Relaxed structures: Fm-3m AgBr(110) on P42/mnm SnO2(110)

3 cells of AgBr(110) on 3 of SnO2(110), with [1-1-2] along [1-10]; the film is strained by −3.3% and −4.4% in the plane and +5.5% along its normal. The learned potential PET-MAD placed the film on the substrate, for up to three pairs of terminations. DFT then relaxed up to 6 Å on each side of the interface, with the rest of the substrate held and the rest of the film rigid, and the same atoms of each slab alone.

The interface (33 Ag, 33 Br, 72 O and 36 Sn atoms), relaxed in r2SCAN+rVV10:
174
Lattice="0 6.7203 0 -9.6145 0 0 0 0 57.6" pbc="T T F"
O -6.411 0 7.209
O -3.206 0 7.209
O -0.001 0 7.209
O -8.012 2.111 8.382
O -4.807 2.111 8.382
O -1.602 2.111 8.382
O -8.013 4.6 8.38
O -4.808 4.6 8.38
O -1.603 4.6 8.38
Sn -8.012 6.716 8.374
Sn -4.808 6.716 8.374
Sn -1.603 6.716 8.374
Sn -6.411 3.356 8.645
Sn -3.206 3.356 8.645
Sn -0.001 3.356 8.645
O -9.613 6.716 9.822
O -6.408 6.716 9.822
O -3.203 6.716 9.822
O -6.41 3.359 10.638
O -3.205 3.359 10.638
O -0.001 3.359 10.638
O -8.012 1.313 11.915
O -4.807 1.313 11.915
O -1.602 1.313 11.915
O -8.012 5.403 11.916
O -4.807 5.403 11.916
O -1.603 5.403 11.916
Sn -6.41 6.718 11.868
Sn -3.205 6.718 11.868
Sn 0 6.718 11.868
Sn -8.012 3.358 11.958
Sn -4.808 3.358 11.958
Sn -1.603 3.358 11.958
O -6.41 3.36 13.214
O -3.205 3.36 13.214
O 0 3.36 13.214
O -6.41 0 13.962
O -3.205 0 13.962
O 0 0 13.962
Sn -8.012 0 15.268
Sn -4.807 0 15.268
Sn -1.602 0 15.268
O -8.012 2.054 15.268
O -4.807 2.054 15.268
O -1.602 2.054 15.268
Sn -6.41 3.36 15.268
Sn -3.205 3.36 15.268
Sn 0 3.36 15.268
O -8.012 4.666 15.268
O -4.807 4.666 15.268
O -1.602 4.666 15.268
O -6.41 0 16.575
O -3.205 0 16.575
O 0 0 16.575
O -6.41 3.36 17.323
O -3.205 3.36 17.323
O 0 3.36 17.323
Sn -6.41 0 18.629
Sn -3.205 0 18.629
Sn 0 0 18.629
O -8.012 1.306 18.629
O -4.807 1.306 18.629
O -1.602 1.306 18.629
Sn -8.012 3.36 18.629
Sn -4.807 3.36 18.629
Sn -1.602 3.36 18.629
O -8.012 5.414 18.629
O -4.807 5.414 18.629
O -1.602 5.414 18.629
O -6.41 3.36 19.935
O -3.205 3.36 19.935
O 0 3.36 19.935
O -6.41 0 20.683
O -3.205 0 20.683
O 0 0 20.683
O -8.011 2.044 22.002
O -4.806 2.045 21.997
O -1.604 2.041 22.006
Sn -6.408 3.366 21.994
Sn -3.206 3.357 22.013
Sn 0 3.356 21.999
O -8.019 4.665 21.957
O -4.798 4.666 21.96
O -1.604 4.662 21.977
Sn -8.025 6.713 21.952
Sn -4.793 6.715 21.951
Sn -1.602 6.71 21.998
O -6.409 6.67 23.222
O -9.607 6.682 23.309
O -3.209 6.683 23.308
O -9.613 3.402 24.044
O -6.402 3.439 24.028
O -3.21 3.397 24.072
Sn -6.406 0.003 25.193
O -7.989 1.273 25.3
O -4.834 1.288 25.253
Sn -9.605 0.006 25.363
Sn -3.206 0.033 25.356
O -1.588 1.305 25.358
Sn -8.004 3.36 25.382
Sn -4.824 3.36 25.429
Sn -1.591 3.376 25.419
O -7.966 5.446 25.459
O -4.843 5.454 25.495
O -1.606 5.46 25.481
O -6.434 3.152 26.62
O -9.592 3.364 26.652
O -3.202 3.364 26.672
Br -3.569 0.34 27.992
Br -9.319 0.18 28.057
Ag -7.09 2.06 28.557
Ag -3.034 4.275 28.606
Ag -9.245 4.236 28.714
Br -6.247 4.666 29.188
Ag -1.922 1.761 29.471
Br -5.909 1.088 30.801
Br -9.468 2.658 30.811
Ag -4.286 3.196 30.937
Br -2.546 5.275 30.916
Ag -7.816 5.374 31.086
Ag -4.444 6.381 32.901
Ag -7.545 1.846 32.98
Br -2.826 1.826 33.024
Br -9.227 6.361 33.013
Ag -1.157 4.034 33.057
Br -6.006 4.166 33.087
Br -6.008 0.75 35.155
Ag -1.201 0.75 35.155
Br -9.213 2.99 35.155
Ag -4.406 2.99 35.155
Ag -7.611 5.23 35.155
Br -2.804 5.23 35.155
Ag -7.611 1.87 37.295
Br -2.804 1.87 37.295
Br -6.008 4.11 37.295
Ag -1.201 4.11 37.295
Br -9.213 6.35 37.295
Ag -4.406 6.35 37.295
Br -6.008 0.75 39.436
Ag -1.201 0.75 39.436
Br -9.213 2.99 39.436
Ag -4.406 2.99 39.436
Ag -7.611 5.23 39.436
Br -2.804 5.23 39.436
Ag -7.611 1.87 41.577
Br -2.804 1.87 41.577
Br -6.008 4.11 41.577
Ag -1.201 4.11 41.577
Br -9.213 6.35 41.577
Ag -4.406 6.35 41.577
Br -6.008 0.75 43.717
Ag -1.201 0.75 43.717
Br -9.213 2.99 43.717
Ag -4.406 2.99 43.717
Ag -7.611 5.23 43.717
Br -2.804 5.23 43.717
Ag -7.606 1.875 45.781
Ag -1.197 4.115 45.781
Ag -4.402 6.355 45.781
Br -2.796 1.873 45.926
Br -6.001 4.113 45.926
Br -9.205 6.353 45.926
Br -6.006 0.754 47.906
Br -9.211 2.994 47.906
Br -2.801 5.234 47.906
Ag -1.189 0.745 48.275
Ag -4.394 2.985 48.275
Ag -7.598 5.225 48.275
Ag -7.619 1.86 49.9
Ag -1.209 4.1 49.9
Ag -4.414 6.34 49.9
Br -2.802 1.858 50.346
Br -6.007 4.098 50.346
Br -9.212 6.339 50.346

The strained slab of Fm-3m AgBr(110) alone (33 Ag and 33 Br atoms), relaxed in r2SCAN+rVV10:
66
Lattice="0 6.7203 0 -9.6145 0 0 0 0 35.84" pbc="T T F"
Br -6.393 4.36 6.638
Br -8.94 0.462 7.189
Br -3.624 1.719 7.259
Ag -4.732 6.072 7.694
Ag -6.877 2.088 7.884
Ag -1.426 1.586 8.666
Ag -6.827 4.715 9.252
Ag -9.593 5.869 9.312
Br -2.777 5.253 9.496
Ag -4.383 2.934 9.588
Br -9.157 3.154 9.813
Br -6.136 0.615 10.024
Br -2.783 1.89 11.768
Br -5.923 4.082 11.788
Ag -4.162 6.253 11.812
Ag -1.302 4.157 11.857
Ag -7.684 1.91 11.969
Br -9.253 6.34 11.978
Br -6.01 0.739 14.034
Ag -1.203 0.739 14.034
Br -9.215 2.979 14.034
Ag -4.407 2.979 14.034
Ag -7.612 5.219 14.034
Br -2.805 5.219 14.034
Ag -7.612 1.859 16.174
Br -2.805 1.859 16.174
Br -6.01 4.099 16.174
Ag -1.203 4.099 16.174
Br -9.215 6.339 16.174
Ag -4.407 6.339 16.174
Br -6.01 0.739 18.315
Ag -1.203 0.739 18.315
Br -9.215 2.979 18.315
Ag -4.407 2.979 18.315
Ag -7.612 5.219 18.315
Br -2.805 5.219 18.315
Ag -7.612 1.859 20.455
Br -2.805 1.859 20.455
Br -6.01 4.099 20.455
Ag -1.203 4.099 20.455
Br -9.215 6.339 20.455
Ag -4.407 6.339 20.455
Br -6.01 0.739 22.596
Ag -1.203 0.739 22.596
Br -9.215 2.979 22.596
Ag -4.407 2.979 22.596
Ag -7.612 5.219 22.596
Br -2.805 5.219 22.596
Ag -7.608 1.864 24.66
Ag -1.198 4.104 24.66
Ag -4.403 6.344 24.66
Br -2.797 1.862 24.805
Br -6.002 4.102 24.805
Br -9.207 6.342 24.805
Br -6.007 0.743 26.785
Br -9.212 2.983 26.785
Br -2.803 5.223 26.785
Ag -1.19 0.734 27.154
Ag -4.395 2.974 27.154
Ag -7.6 5.214 27.154
Ag -7.62 1.849 28.779
Ag -1.21 4.089 28.779
Ag -4.415 6.33 28.779
Br -2.803 1.847 29.224
Br -6.008 4.088 29.224
Br -9.213 6.328 29.224
